Relaxed structures from a DFT study of SiHCl3 adsorbed on Mo(111)

They can include metastable forms and reference structures, such as a clean host or a free molecule. Learned potentials proposed many of the starting structures, and made any amorphous part.

A slab (Cl3HMo84Si), relaxed in rev-vdW-DF2 with the first 42 atoms held:
89
Lattice="11.7814 0 0 -5.8907 10.203 0 0 0 27.5" pbc="T T F"
Mo 9.257 0.486 6
Mo 1.683 1.943 6
Mo 5.891 3.401 6
Mo -1.683 4.859 6
Mo 2.525 6.316 6
Mo 6.732 7.774 6
Mo -0.841 9.231 6
Mo 6.732 0.972 6.909
Mo -0.841 2.429 6.909
Mo 3.366 3.887 6.909
Mo 7.574 5.344 6.909
Mo 0 6.802 6.909
Mo 4.208 8.26 6.909
Mo -3.366 9.717 6.909
Mo 0 0 7.818
Mo 4.208 1.458 7.818
Mo 8.415 2.915 7.818
Mo 0.842 4.373 7.818
Mo 5.049 5.83 7.818
Mo -2.525 7.288 7.818
Mo 1.683 8.745 7.818
Mo 9.257 0.486 8.727
Mo 1.683 1.943 8.727
Mo 5.891 3.401 8.727
Mo -1.683 4.859 8.727
Mo 2.525 6.316 8.727
Mo 6.732 7.774 8.727
Mo -0.841 9.231 8.727
Mo 6.732 0.972 9.636
Mo -0.841 2.429 9.636
Mo 3.366 3.887 9.636
Mo 7.574 5.344 9.636
Mo 0 6.802 9.636
Mo 4.208 8.26 9.636
Mo -3.366 9.717 9.636
Mo 0 0 10.545
Mo 4.208 1.458 10.545
Mo 8.415 2.915 10.545
Mo 0.842 4.373 10.545
Mo 5.049 5.83 10.545
Mo -2.525 7.288 10.545
Mo 1.683 8.745 10.545
Mo 9.257 0.487 11.465
Mo 1.686 1.946 11.466
Mo 5.892 3.398 11.466
Mo -1.683 4.859 11.467
Mo 2.524 6.315 11.465
Mo 6.734 7.774 11.465
Mo -0.845 9.232 11.465
Mo 6.731 0.965 12.399
Mo -0.842 2.424 12.401
Mo 3.366 3.883 12.4
Mo 7.571 5.339 12.4
Mo -0.001 6.798 12.4
Mo 4.206 8.255 12.404
Mo -3.37 9.714 12.399
Mo 11.778 0.001 13.269
Mo 4.203 1.457 13.29
Mo 8.411 2.915 13.289
Mo 0.836 4.371 13.29
Mo 5.045 5.826 13.268
Mo -2.528 7.287 13.289
Mo 1.676 8.745 13.269
Mo 9.249 0.485 14.278
Mo 1.676 1.94 14.299
Mo 5.882 3.399 14.298
Mo -1.69 4.856 14.307
Mo 2.516 6.313 14.279
Mo 6.727 7.77 14.278
Mo -0.847 9.23 14.297
Mo 6.732 0.96 15.026
Mo -0.847 2.412 15.027
Mo 3.363 3.893 15.028
Mo 7.555 5.348 15.026
Mo 0.006 6.806 15.027
Mo 4.202 8.255 15.005
Mo -3.383 9.713 15.026
Mo 4.198 1.454 15.739
Mo 8.405 2.915 15.737
Mo 0.83 4.365 15.738
Mo -2.529 7.282 15.737
Mo -0.001 0.004 15.762
Mo 5.044 5.813 15.763
Mo 1.659 8.744 15.762
Cl 4.831 6.394 18.526
Cl 2.248 8.601 18.532
Cl 5.452 9.737 18.52
Si 4.18 8.245 19.177
H 4.184 8.246 20.656

A slab (Cl3HMo84Si), relaxed in rev-vdW-DF2 with the first 42 atoms held:
89
Lattice="11.7814 0 0 -5.8907 10.203 0 0 0 27.5" pbc="T T F"
Mo 9.257 0.486 6
Mo 1.683 1.943 6
Mo 5.891 3.401 6
Mo -1.683 4.859 6
Mo 2.525 6.316 6
Mo 6.732 7.774 6
Mo -0.841 9.231 6
Mo 6.732 0.972 6.909
Mo -0.841 2.429 6.909
Mo 3.366 3.887 6.909
Mo 7.574 5.344 6.909
Mo 0 6.802 6.909
Mo 4.208 8.26 6.909
Mo -3.366 9.717 6.909
Mo 0 0 7.818
Mo 4.208 1.458 7.818
Mo 8.415 2.915 7.818
Mo 0.842 4.373 7.818
Mo 5.049 5.83 7.818
Mo -2.525 7.288 7.818
Mo 1.683 8.745 7.818
Mo 9.257 0.486 8.727
Mo 1.683 1.943 8.727
Mo 5.891 3.401 8.727
Mo -1.683 4.859 8.727
Mo 2.525 6.316 8.727
Mo 6.732 7.774 8.727
Mo -0.841 9.231 8.727
Mo 6.732 0.972 9.636
Mo -0.841 2.429 9.636
Mo 3.366 3.887 9.636
Mo 7.574 5.344 9.636
Mo 0 6.802 9.636
Mo 4.208 8.26 9.636
Mo -3.366 9.717 9.636
Mo 0 0 10.545
Mo 4.208 1.458 10.545
Mo 8.415 2.915 10.545
Mo 0.842 4.373 10.545
Mo 5.049 5.83 10.545
Mo -2.525 7.288 10.545
Mo 1.683 8.745 10.545
Mo 9.258 0.486 11.467
Mo 1.685 1.94 11.466
Mo 5.89 3.402 11.466
Mo -1.683 4.858 11.465
Mo 2.527 6.318 11.465
Mo 6.729 7.775 11.465
Mo -0.84 9.234 11.465
Mo 6.731 0.969 12.402
Mo -0.841 2.426 12.401
Mo 3.362 3.882 12.398
Mo 7.573 5.342 12.401
Mo -0.003 6.796 12.404
Mo 4.206 8.256 12.401
Mo -3.367 9.711 12.398
Mo 11.778 0 13.29
Mo 4.2 1.457 13.29
Mo 8.411 2.916 13.283
Mo 0.839 4.37 13.261
Mo 5.046 5.828 13.29
Mo -2.529 7.288 13.262
Mo 1.677 8.743 13.287
Mo 9.25 0.482 14.299
Mo 1.674 1.947 14.297
Mo 5.88 3.399 14.301
Mo -1.688 4.859 14.262
Mo 2.516 6.309 14.289
Mo 6.732 7.77 14.291
Mo -0.853 9.225 14.289
Mo 6.722 0.965 15.023
Mo -0.843 2.436 15.024
Mo 3.349 3.886 15.028
Mo 7.578 5.348 15.024
Mo -0.011 6.792 15.019
Mo 4.202 8.252 15.02
Mo -3.37 9.707 15.026
Mo 4.199 1.454 15.741
Mo 8.401 2.906 15.742
Mo 5.043 5.824 15.738
Mo 1.672 8.739 15.735
Mo 5.878 10.2 15.738
Mo 0.856 4.362 15.777
Mo -2.545 7.307 15.776
H 9.248 3.894 17.571
Cl 0.246 4.52 18.423
Cl -2.304 6.732 18.43
Si -1.832 4.701 18.631
Cl -2.321 4.133 20.537

A slab (Cl3HMo84Si), relaxed in rev-vdW-DF2 with the first 42 atoms held:
89
Lattice="11.7814 0 0 -5.8907 10.203 0 0 0 27.5" pbc="T T F"
Mo 9.257 0.486 6
Mo 1.683 1.943 6
Mo 5.891 3.401 6
Mo -1.683 4.859 6
Mo 2.525 6.316 6
Mo 6.732 7.774 6
Mo -0.841 9.231 6
Mo 6.732 0.972 6.909
Mo -0.841 2.429 6.909
Mo 3.366 3.887 6.909
Mo 7.574 5.344 6.909
Mo 0 6.802 6.909
Mo 4.208 8.26 6.909
Mo -3.366 9.717 6.909
Mo 0 0 7.818
Mo 4.208 1.458 7.818
Mo 8.415 2.915 7.818
Mo 0.842 4.373 7.818
Mo 5.049 5.83 7.818
Mo -2.525 7.288 7.818
Mo 1.683 8.745 7.818
Mo 9.257 0.486 8.727
Mo 1.683 1.943 8.727
Mo 5.891 3.401 8.727
Mo -1.683 4.859 8.727
Mo 2.525 6.316 8.727
Mo 6.732 7.774 8.727
Mo -0.841 9.231 8.727
Mo 6.732 0.972 9.636
Mo -0.841 2.429 9.636
Mo 3.366 3.887 9.636
Mo 7.574 5.344 9.636
Mo 0 6.802 9.636
Mo 4.208 8.26 9.636
Mo -3.366 9.717 9.636
Mo 0 0 10.545
Mo 4.208 1.458 10.545
Mo 8.415 2.915 10.545
Mo 0.842 4.373 10.545
Mo 5.049 5.83 10.545
Mo -2.525 7.288 10.545
Mo 1.683 8.745 10.545
Mo 9.258 0.486 11.467
Mo 1.685 1.94 11.466
Mo 5.89 3.402 11.466
Mo -1.683 4.857 11.465
Mo 2.527 6.318 11.465
Mo 6.729 7.775 11.465
Mo -0.84 9.234 11.465
Mo 6.731 0.969 12.403
Mo -0.841 2.425 12.401
Mo 3.362 3.882 12.398
Mo 7.573 5.342 12.401
Mo -0.003 6.796 12.404
Mo 4.206 8.256 12.401
Mo -3.367 9.711 12.398
Mo 11.778 0 13.29
Mo 4.2 1.457 13.29
Mo 8.411 2.916 13.284
Mo 0.839 4.371 13.26
Mo 5.046 5.828 13.29
Mo -2.529 7.289 13.261
Mo 1.677 8.743 13.287
Mo 9.25 0.482 14.299
Mo 1.675 1.947 14.297
Mo 5.88 3.399 14.301
Mo -1.687 4.859 14.262
Mo 2.516 6.309 14.289
Mo 6.732 7.77 14.291
Mo -0.853 9.225 14.289
Mo 6.722 0.965 15.023
Mo -0.844 2.436 15.024
Mo 3.349 3.886 15.028
Mo 7.578 5.348 15.024
Mo -0.011 6.792 15.019
Mo 4.202 8.253 15.02
Mo -3.37 9.707 15.026
Mo 4.199 1.454 15.741
Mo 8.401 2.906 15.742
Mo 5.043 5.823 15.738
Mo 1.672 8.739 15.735
Mo 5.878 10.2 15.738
Mo 0.856 4.362 15.778
Mo -2.545 7.308 15.777
H 9.245 3.892 17.586
Cl 0.249 4.518 18.421
Cl -2.305 6.736 18.425
Si -1.828 4.706 18.636
Cl -2.305 4.152 20.55

A slab (Cl3HMo84Si), relaxed in rev-vdW-DF2 with the first 42 atoms held:
89
Lattice="11.7814 0 0 -5.8907 10.203 0 0 0 27.5" pbc="T T F"
Mo 9.257 0.486 6
Mo 1.683 1.943 6
Mo 5.891 3.401 6
Mo -1.683 4.859 6
Mo 2.525 6.316 6
Mo 6.732 7.774 6
Mo -0.841 9.231 6
Mo 6.732 0.972 6.909
Mo -0.841 2.429 6.909
Mo 3.366 3.887 6.909
Mo 7.574 5.344 6.909
Mo 0 6.802 6.909
Mo 4.208 8.26 6.909
Mo -3.366 9.717 6.909
Mo 0 0 7.818
Mo 4.208 1.458 7.818
Mo 8.415 2.915 7.818
Mo 0.842 4.373 7.818
Mo 5.049 5.83 7.818
Mo -2.525 7.288 7.818
Mo 1.683 8.745 7.818
Mo 9.257 0.486 8.727
Mo 1.683 1.943 8.727
Mo 5.891 3.401 8.727
Mo -1.683 4.859 8.727
Mo 2.525 6.316 8.727
Mo 6.732 7.774 8.727
Mo -0.841 9.231 8.727
Mo 6.732 0.972 9.636
Mo -0.841 2.429 9.636
Mo 3.366 3.887 9.636
Mo 7.574 5.344 9.636
Mo 0 6.802 9.636
Mo 4.208 8.26 9.636
Mo -3.366 9.717 9.636
Mo 0 0 10.545
Mo 4.208 1.458 10.545
Mo 8.415 2.915 10.545
Mo 0.842 4.373 10.545
Mo 5.049 5.83 10.545
Mo -2.525 7.288 10.545
Mo 1.683 8.745 10.545
Mo 9.262 0.492 11.462
Mo 1.686 1.936 11.468
Mo 5.887 3.401 11.467
Mo -1.685 4.855 11.465
Mo 2.526 6.309 11.464
Mo 6.73 7.775 11.465
Mo -0.845 9.233 11.465
Mo 6.727 0.965 12.396
Mo -0.838 2.421 12.402
Mo 3.363 3.88 12.396
Mo 7.569 5.343 12.398
Mo 0.002 6.801 12.389
Mo 4.203 8.258 12.396
Mo -3.368 9.709 12.397
Mo 1.676 8.748 13.244
Mo -0.002 0.004 13.295
Mo 4.197 1.456 13.297
Mo 8.398 2.909 13.295
Mo 0.84 4.359 13.263
Mo 5.048 5.833 13.291
Mo -2.522 7.287 13.272
Mo -1.724 4.853 14.239
Mo 2.528 6.321 14.24
Mo 9.228 0.47 14.264
Mo 1.67 1.957 14.306
Mo 5.866 3.405 14.293
Mo 6.745 7.775 14.281
Mo -0.848 9.23 14.256
Mo 6.729 0.939 15.025
Mo -0.862 2.407 15.027
Mo 3.357 3.891 15.041
Mo 7.571 5.356 15.027
Mo 0.03 6.83 15.019
Mo 4.179 8.262 15.012
Mo -3.362 9.691 15.028
Mo 4.191 1.455 15.744
Mo 8.381 2.891 15.743
Mo 5.058 5.842 15.742
Mo 5.88 10.2 15.742
Mo 0.869 4.374 15.808
Mo -2.566 7.31 15.811
Mo 1.673 8.74 15.822
H -0.862 5.238 15.891
Si 0.669 6.002 17.788
Cl -1.413 6.963 18.081
Cl 1.798 7.897 18.206
Cl 0.818 5.176 19.718

A slab (Cl3HMo84Si), relaxed in rev-vdW-DF2 with the first 42 atoms held:
89
Lattice="11.7814 0 0 -5.8907 10.203 0 0 0 27.5" pbc="T T F"
Mo 9.257 0.486 6
Mo 1.683 1.943 6
Mo 5.891 3.401 6
Mo -1.683 4.859 6
Mo 2.525 6.316 6
Mo 6.732 7.774 6
Mo -0.841 9.231 6
Mo 6.732 0.972 6.909
Mo -0.841 2.429 6.909
Mo 3.366 3.887 6.909
Mo 7.574 5.344 6.909
Mo 0 6.802 6.909
Mo 4.208 8.26 6.909
Mo -3.366 9.717 6.909
Mo 0 0 7.818
Mo 4.208 1.458 7.818
Mo 8.415 2.915 7.818
Mo 0.842 4.373 7.818
Mo 5.049 5.83 7.818
Mo -2.525 7.288 7.818
Mo 1.683 8.745 7.818
Mo 9.257 0.486 8.727
Mo 1.683 1.943 8.727
Mo 5.891 3.401 8.727
Mo -1.683 4.859 8.727
Mo 2.525 6.316 8.727
Mo 6.732 7.774 8.727
Mo -0.841 9.231 8.727
Mo 6.732 0.972 9.636
Mo -0.841 2.429 9.636
Mo 3.366 3.887 9.636
Mo 7.574 5.344 9.636
Mo 0 6.802 9.636
Mo 4.208 8.26 9.636
Mo -3.366 9.717 9.636
Mo 0 0 10.545
Mo 4.208 1.458 10.545
Mo 8.415 2.915 10.545
Mo 0.842 4.373 10.545
Mo 5.049 5.83 10.545
Mo -2.525 7.288 10.545
Mo 1.683 8.745 10.545
Mo 9.255 0.486 11.466
Mo 1.685 1.946 11.466
Mo 5.892 3.4 11.466
Mo -1.681 4.857 11.466
Mo 2.522 6.317 11.465
Mo 6.733 7.774 11.463
Mo -0.84 9.233 11.466
Mo 6.73 0.967 12.4
Mo -0.842 2.423 12.4
Mo 3.365 3.884 12.399
Mo 7.572 5.34 12.403
Mo -0.004 6.797 12.398
Mo 4.207 8.255 12.404
Mo -3.368 9.712 12.403
Mo 11.777 0 13.268
Mo 4.201 1.458 13.288
Mo 8.413 2.915 13.289
Mo 0.837 4.372 13.291
Mo 5.043 5.829 13.266
Mo -2.528 7.286 13.268
Mo 1.678 8.743 13.289
Mo 9.254 0.481 14.295
Mo 1.674 1.94 14.298
Mo 5.883 3.403 14.295
Mo -1.69 4.859 14.297
Mo 2.521 6.314 14.297
Mo 6.725 7.771 14.263
Mo -0.852 9.226 14.293
Mo 6.726 0.969 15.021
Mo -0.845 2.421 15.028
Mo 3.364 3.889 15.028
Mo 7.565 5.346 15.023
Mo -0.012 6.8 15.027
Mo 4.207 8.255 15.023
Mo -3.375 9.71 15.022
Mo 4.198 1.454 15.736
Mo 8.406 2.912 15.736
Mo 0.834 4.369 15.741
Mo 1.673 8.74 15.736
Mo 11.766 0.012 15.762
Mo 5.027 5.811 15.763
Mo -2.518 7.28 15.763
Cl 5.415 6.269 18.491
Cl -3.148 7.378 18.485
Cl 6.061 9.611 18.485
Si 6.705 7.754 19.135
H 6.707 7.756 20.614
